Relaxed structures from a DFT study of Zn(C2H5)F adsorbed on Ru(0001)

They can include metastable forms and reference structures, such as a clean host or a free molecule. Learned potentials proposed many of the starting structures, and made any amorphous part.

A slab (C2FH5Ru64Zn), relaxed in rev-vdW-DF2 with the first 32 atoms held:
73
Lattice="10.8425 0 0 -5.4212 9.3898 0 0 0 25" pbc="T T F"
Ru 0 1.565 6
Ru 2.711 1.565 6
Ru 5.421 1.565 6
Ru 8.132 1.565 6
Ru -1.355 3.912 6
Ru 1.355 3.912 6
Ru 4.066 3.912 6
Ru 6.777 3.912 6
Ru -2.711 6.26 6
Ru 0 6.26 6
Ru 2.711 6.26 6
Ru 5.421 6.26 6
Ru -4.066 8.607 6
Ru -1.355 8.607 6
Ru 1.355 8.607 6
Ru 4.066 8.607 6
Ru 1.355 0.783 8.138
Ru 4.066 0.783 8.138
Ru 6.777 0.783 8.138
Ru 9.487 0.783 8.138
Ru 0 3.13 8.138
Ru 2.711 3.13 8.138
Ru 5.421 3.13 8.138
Ru 8.132 3.13 8.138
Ru -1.355 5.477 8.138
Ru 1.355 5.477 8.138
Ru 4.066 5.477 8.138
Ru 6.777 5.477 8.138
Ru -2.711 7.825 8.138
Ru 0 7.825 8.138
Ru 2.711 7.825 8.138
Ru 5.421 7.825 8.138
Ru 0.009 1.559 10.263
Ru 2.721 1.563 10.27
Ru 5.428 1.56 10.275
Ru 8.139 1.561 10.26
Ru -1.349 3.909 10.269
Ru 1.362 3.911 10.272
Ru 4.072 3.91 10.274
Ru 6.783 3.908 10.268
Ru -2.703 6.256 10.27
Ru 0.007 6.256 10.265
Ru 2.718 6.257 10.271
Ru 5.427 6.256 10.261
Ru -4.06 8.606 10.264
Ru -1.345 8.601 10.274
Ru 1.363 8.604 10.272
Ru 4.073 8.604 10.278
Ru 1.363 0.781 12.345
Ru 4.077 0.778 12.329
Ru 6.772 0.801 12.33
Ru 9.491 0.824 12.329
Ru -0.01 3.124 12.33
Ru 2.717 3.138 12.329
Ru 5.427 3.131 12.334
Ru 8.138 3.117 12.333
Ru 1.352 5.448 12.327
Ru -1.351 5.477 12.331
Ru 4.081 5.457 12.329
Ru 6.773 5.485 12.334
Ru -2.717 7.814 12.332
Ru -0.022 7.83 12.326
Ru 5.461 7.802 12.33
Ru 2.688 7.809 12.373
F 2.493 7.704 14.484
Zn 4.225 8.696 14.581
H 1.538 0.604 14.73
H 0.52 1.891 15.43
C 0.985 0.919 15.652
C 5.391 9.268 16.079
H 1.77 1.083 16.411
H 5.869 8.34 16.431
H 10.143 0.249 16.87

A slab (C2FH5Ru64Zn), relaxed in rev-vdW-DF2 with the first 32 atoms held:
73
Lattice="10.8425 0 0 -5.4212 9.3898 0 0 0 25" pbc="T T F"
Ru 0 1.565 6
Ru 2.711 1.565 6
Ru 5.421 1.565 6
Ru 8.132 1.565 6
Ru -1.355 3.912 6
Ru 1.355 3.912 6
Ru 4.066 3.912 6
Ru 6.777 3.912 6
Ru -2.711 6.26 6
Ru 0 6.26 6
Ru 2.711 6.26 6
Ru 5.421 6.26 6
Ru -4.066 8.607 6
Ru -1.355 8.607 6
Ru 1.355 8.607 6
Ru 4.066 8.607 6
Ru 1.355 0.783 8.138
Ru 4.066 0.783 8.138
Ru 6.777 0.783 8.138
Ru 9.487 0.783 8.138
Ru 0 3.13 8.138
Ru 2.711 3.13 8.138
Ru 5.421 3.13 8.138
Ru 8.132 3.13 8.138
Ru -1.355 5.477 8.138
Ru 1.355 5.477 8.138
Ru 4.066 5.477 8.138
Ru 6.777 5.477 8.138
Ru -2.711 7.825 8.138
Ru 0 7.825 8.138
Ru 2.711 7.825 8.138
Ru 5.421 7.825 8.138
Ru 0.007 1.559 10.271
Ru 2.714 1.563 10.266
Ru 5.427 1.564 10.273
Ru 8.136 1.559 10.257
Ru -1.349 3.909 10.267
Ru 1.364 3.909 10.269
Ru 4.071 3.908 10.266
Ru 6.786 3.91 10.278
Ru -2.703 6.253 10.277
Ru 0.007 6.259 10.256
Ru 2.72 6.255 10.277
Ru 5.426 6.257 10.264
Ru -4.06 8.605 10.266
Ru -1.352 8.603 10.273
Ru 1.362 8.604 10.265
Ru 4.075 8.602 10.277
Ru 1.362 0.774 12.331
Ru 4.062 0.785 12.332
Ru 6.781 0.786 12.33
Ru 9.482 0.788 12.33
Ru -0.001 3.129 12.349
Ru 2.722 3.128 12.33
Ru 5.415 3.104 12.331
Ru 8.141 3.1 12.33
Ru -1.326 5.486 12.33
Ru 1.347 5.479 12.33
Ru 4.044 5.478 12.327
Ru -2.691 7.842 12.33
Ru -0.001 7.819 12.33
Ru 2.714 7.823 12.331
Ru 5.41 7.844 12.327
Ru 6.763 5.487 12.373
F 6.55 5.62 14.484
Zn -2.577 4.606 14.6
H -0.092 2.898 14.704
H 0.518 4.401 15.448
C -0.093 3.507 15.645
C -1.501 3.854 16.086
H 0.444 2.884 16.382
H 8.781 2.968 16.421
H -1.512 4.602 16.893

A slab (C2FH5Ru64Zn), relaxed in rev-vdW-DF2 with the first 32 atoms held:
73
Lattice="10.8425 0 0 -5.4212 9.3898 0 0 0 25" pbc="T T F"
Ru 0 1.565 6
Ru 2.711 1.565 6
Ru 5.421 1.565 6
Ru 8.132 1.565 6
Ru -1.355 3.912 6
Ru 1.355 3.912 6
Ru 4.066 3.912 6
Ru 6.777 3.912 6
Ru -2.711 6.26 6
Ru 0 6.26 6
Ru 2.711 6.26 6
Ru 5.421 6.26 6
Ru -4.066 8.607 6
Ru -1.355 8.607 6
Ru 1.355 8.607 6
Ru 4.066 8.607 6
Ru 1.355 0.783 8.138
Ru 4.066 0.783 8.138
Ru 6.777 0.783 8.138
Ru 9.487 0.783 8.138
Ru 0 3.13 8.138
Ru 2.711 3.13 8.138
Ru 5.421 3.13 8.138
Ru 8.132 3.13 8.138
Ru -1.355 5.477 8.138
Ru 1.355 5.477 8.138
Ru 4.066 5.477 8.138
Ru 6.777 5.477 8.138
Ru -2.711 7.825 8.138
Ru 0 7.825 8.138
Ru 2.711 7.825 8.138
Ru 5.421 7.825 8.138
Ru 0.006 1.562 10.274
Ru 2.717 1.561 10.268
Ru 5.427 1.561 10.269
Ru 8.139 1.564 10.272
Ru -1.348 3.909 10.271
Ru 1.362 3.908 10.261
Ru 4.073 3.908 10.27
Ru 6.784 3.909 10.265
Ru -2.703 6.256 10.272
Ru 0.007 6.257 10.278
Ru 2.717 6.259 10.263
Ru 5.431 6.254 10.274
Ru -4.059 8.603 10.275
Ru -1.348 8.603 10.26
Ru 1.364 8.602 10.263
Ru 4.077 8.605 10.27
Ru 1.361 0.784 12.334
Ru 4.073 0.769 12.333
Ru 6.767 0.777 12.33
Ru 9.494 0.79 12.329
Ru 0.015 3.11 12.329
Ru 2.708 3.137 12.334
Ru 5.426 3.13 12.331
Ru 8.129 3.1 12.327
Ru 1.396 5.455 12.329
Ru 4.06 5.466 12.332
Ru 6.755 5.482 12.326
Ru -2.715 7.843 12.33
Ru 2.719 7.823 12.345
Ru 5.433 7.821 12.329
Ru 0.004 7.866 12.329
Ru -1.377 5.462 12.373
F -1.572 5.363 14.486
Zn 0.166 6.338 14.582
H 2.898 7.639 14.696
H 1.892 8.914 15.435
C 2.363 7.94 15.634
C 1.36 6.89 16.066
H 1.847 5.959 16.394
H 3.165 8.095 16.377
H 0.706 7.248 16.876

A slab (C2FH5Ru64Zn), relaxed in rev-vdW-DF2 with the first 32 atoms held:
73
Lattice="10.8425 0 0 -5.4212 9.3898 0 0 0 25" pbc="T T F"
Ru 0 1.565 6
Ru 2.711 1.565 6
Ru 5.421 1.565 6
Ru 8.132 1.565 6
Ru -1.355 3.912 6
Ru 1.355 3.912 6
Ru 4.066 3.912 6
Ru 6.777 3.912 6
Ru -2.711 6.26 6
Ru 0 6.26 6
Ru 2.711 6.26 6
Ru 5.421 6.26 6
Ru -4.066 8.607 6
Ru -1.355 8.607 6
Ru 1.355 8.607 6
Ru 4.066 8.607 6
Ru 1.355 0.783 8.138
Ru 4.066 0.783 8.138
Ru 6.777 0.783 8.138
Ru 9.487 0.783 8.138
Ru 0 3.13 8.138
Ru 2.711 3.13 8.138
Ru 5.421 3.13 8.138
Ru 8.132 3.13 8.138
Ru -1.355 5.477 8.138
Ru 1.355 5.477 8.138
Ru 4.066 5.477 8.138
Ru 6.777 5.477 8.138
Ru -2.711 7.825 8.138
Ru 0 7.825 8.138
Ru 2.711 7.825 8.138
Ru 5.421 7.825 8.138
Ru 0.005 1.562 10.272
Ru 2.717 1.561 10.264
Ru 5.428 1.561 10.27
Ru 8.14 1.56 10.26
Ru -1.349 3.909 10.279
Ru 1.361 3.909 10.272
Ru 4.07 3.906 10.272
Ru 6.783 3.911 10.262
Ru -2.707 6.255 10.263
Ru 0.008 6.255 10.26
Ru 2.718 6.255 10.275
Ru 5.426 6.257 10.269
Ru -4.058 8.607 10.273
Ru -1.348 8.604 10.27
Ru 1.363 8.603 10.265
Ru 4.074 8.603 10.274
Ru 1.364 0.755 12.326
Ru 4.067 0.782 12.331
Ru 6.787 0.79 12.333
Ru 9.477 0.762 12.331
Ru 2.739 3.137 12.327
Ru 5.434 3.12 12.332
Ru 8.098 3.105 12.327
Ru -1.352 5.52 12.328
Ru 1.37 5.497 12.331
Ru 4.061 5.473 12.329
Ru 6.778 5.479 12.345
Ru -2.696 7.821 12.333
Ru -0.001 7.813 12.333
Ru 2.711 7.824 12.334
Ru 5.423 7.831 12.329
Ru 0.027 3.114 12.373
F 0.222 2.994 14.482
Zn -1.504 3.999 14.578
H 6.846 5.724 14.734
H 6.249 4.202 15.448
C 6.858 5.093 15.659
C -2.57 4.74 16.077
H -2.003 5.622 16.412
H 6.329 5.694 16.42
H 8.294 3.984 16.876

A slab (C2FH5Ru64Zn), relaxed in rev-vdW-DF2 with the first 32 atoms held:
73
Lattice="10.8425 0 0 -5.4212 9.3898 0 0 0 25" pbc="T T F"
Ru 0 1.565 6
Ru 2.711 1.565 6
Ru 5.421 1.565 6
Ru 8.132 1.565 6
Ru -1.355 3.912 6
Ru 1.355 3.912 6
Ru 4.066 3.912 6
Ru 6.777 3.912 6
Ru -2.711 6.26 6
Ru 0 6.26 6
Ru 2.711 6.26 6
Ru 5.421 6.26 6
Ru -4.066 8.607 6
Ru -1.355 8.607 6
Ru 1.355 8.607 6
Ru 4.066 8.607 6
Ru 1.355 0.783 8.138
Ru 4.066 0.783 8.138
Ru 6.777 0.783 8.138
Ru 9.487 0.783 8.138
Ru 0 3.13 8.138
Ru 2.711 3.13 8.138
Ru 5.421 3.13 8.138
Ru 8.132 3.13 8.138
Ru -1.355 5.477 8.138
Ru 1.355 5.477 8.138
Ru 4.066 5.477 8.138
Ru 6.777 5.477 8.138
Ru -2.711 7.825 8.138
Ru 0 7.825 8.138
Ru 2.711 7.825 8.138
Ru 5.421 7.825 8.138
Ru 0.006 1.561 10.268
Ru 2.716 1.561 10.269
Ru 5.428 1.564 10.272
Ru 8.138 1.562 10.274
Ru -1.349 3.908 10.261
Ru 1.363 3.908 10.27
Ru 4.073 3.909 10.265
Ru 6.784 3.909 10.271
Ru -2.704 6.257 10.278
Ru 0.007 6.259 10.263
Ru 2.72 6.254 10.274
Ru 5.428 6.256 10.272
Ru -4.059 8.603 10.26
Ru -1.346 8.602 10.263
Ru 1.366 8.605 10.27
Ru 4.073 8.603 10.275
Ru 1.362 0.769 12.333
Ru 4.056 0.777 12.33
Ru 6.783 0.79 12.329
Ru 9.493 0.784 12.334
Ru -0.003 3.137 12.334
Ru 2.715 3.13 12.331
Ru 5.418 3.101 12.327
Ru 8.147 3.11 12.33
Ru -1.315 5.455 12.329
Ru 1.349 5.466 12.332
Ru 4.044 5.482 12.326
Ru 0.008 7.823 12.345
Ru 2.722 7.821 12.329
Ru 5.417 7.843 12.33
Ru -2.707 7.866 12.329
Ru 6.755 5.462 12.374
F 6.559 5.359 14.484
Zn -2.547 6.342 14.582
H 0.187 7.646 14.733
H -0.838 8.923 15.441
C -0.366 7.953 15.657
C -1.374 6.902 16.08
H -0.89 5.973 16.418
H 0.418 8.117 16.416
H -2.04 7.262 16.878
